Relaxed crystal structures

Ba3Cr2S6 (R-3m), relaxed in r2SCAN:
{"group": "R-3m", "cell": {"a": 12.734, "c": 6.009}, "sites": [["Ba", "9d", 0.5, 0, 0.5], ["Cr", "3a", 0, 0, 0], ["Cr", "3b", 0, 0, 0.5], ["S", "18h", 0.0875, 0.9125, 0.2531]]}

LuCo2Cr3S8 (R-3m), relaxed in r2SCAN:
{"group": "R-3m", "cell": {"a": 7.13, "c": 17.601}, "sites": [["Lu", "3a", 0, 0, 0], ["Co", "6c", 0, 0, 0.376], ["Cr", "9d", 0.5, 0, 0.5], ["S", "6c", 0, 0, 0.2419], ["S", "18h", 0.1635, 0.8365, 0.0929]]}

Co2Cr3RhS8 (R-3m), relaxed in r2SCAN:
{"group": "R-3m", "cell": {"a": 6.98, "c": 17.156}, "sites": [["Rh", "3a", 0, 0, 0], ["Co", "6c", 0, 0, 0.3743], ["Cr", "9d", 0.5, 0, 0.5], ["S", "6c", 0, 0, 0.2418], ["S", "18h", 0.1557, 0.8443, 0.0856]]}

Co2Cr3MoS8 (R-3m), relaxed in r2SCAN:
{"group": "R-3m", "cell": {"a": 7.046, "c": 17.329}, "sites": [["Mo", "3a", 0, 0, 0], ["Co", "6c", 0, 0, 0.3749], ["Cr", "9d", 0.5, 0, 0.5], ["S", "6c", 0, 0, 0.2419], ["S", "18h", 0.1587, 0.8413, 0.0878]]}

NaCo2CrS4 (R-3m), relaxed in r2SCAN:
{"group": "R-3m", "cell": {"a": 3.628, "c": 37.86}, "sites": [["Na", "3b", 0, 0, 0.5], ["Cr", "3a", 0, 0, 0], ["Co", "6c", 0, 0, 0.2405], ["S", "6c", 0, 0, 0.3003], ["S", "6c", 0, 0, 0.1155]]}

NaCo3CrS5 (R-3m), relaxed in r2SCAN:
{"group": "R-3m", "cell": {"a": 3.633, "c": 94.536}, "sites": [["Na", "3a", 0, 0, 0], ["Na", "3b", 0, 0, 0.5], ["Cr", "6c", 0, 0, 0.2994], ["Co", "6c", 0, 0, 0.071], ["Co", "6c", 0, 0, 0.2301], ["Co", "6c", 0, 0, 0.4689], ["S", "6c", 0, 0, 0.3536], ["S", "6c", 0, 0, 0.047], ["S", "6c", 0, 0, 0.254], ["S", "6c", 0, 0, 0.445], ["S", "6c", 0, 0, 0.1451]]}

LiCo2CrS4 (R-3m), relaxed in r2SCAN:
{"group": "R-3m", "cell": {"a": 3.593, "c": 36.423}, "sites": [["Li", "3b", 0, 0, 0.5], ["Cr", "3a", 0, 0, 0], ["Co", "6c", 0, 0, 0.2366], ["S", "6c", 0, 0, 0.2987], ["S", "6c", 0, 0, 0.1212]]}

LiCo3CrS5 (R-3m), relaxed in r2SCAN:
{"group": "R-3m", "cell": {"a": 3.599, "c": 91.575}, "sites": [["Li", "3a", 0, 0, 0], ["Li", "3b", 0, 0, 0.5], ["Cr", "6c", 0, 0, 0.3012], ["Co", "6c", 0, 0, 0.0706], ["Co", "6c", 0, 0, 0.2293], ["Co", "6c", 0, 0, 0.4708], ["S", "6c", 0, 0, 0.3511], ["S", "6c", 0, 0, 0.0459], ["S", "6c", 0, 0, 0.254], ["S", "6c", 0, 0, 0.4462], ["S", "6c", 0, 0, 0.1476]]}

LiCo3CrS5 (R-3m), relaxed in r2SCAN:
{"group": "R-3m", "cell": {"a": 3.618, "c": 90.595}, "sites": [["Li", "3a", 0, 0, 0], ["Li", "3b", 0, 0, 0.5], ["Cr", "6c", 0, 0, 0.3658], ["Co", "6c", 0, 0, 0.0712], ["Co", "6c", 0, 0, 0.4383], ["Co", "6c", 0, 0, 0.1946], ["S", "6c", 0, 0, 0.3154], ["S", "6c", 0, 0, 0.0462], ["S", "6c", 0, 0, 0.4133], ["S", "6c", 0, 0, 0.2195], ["S", "6c", 0, 0, 0.1485]]}
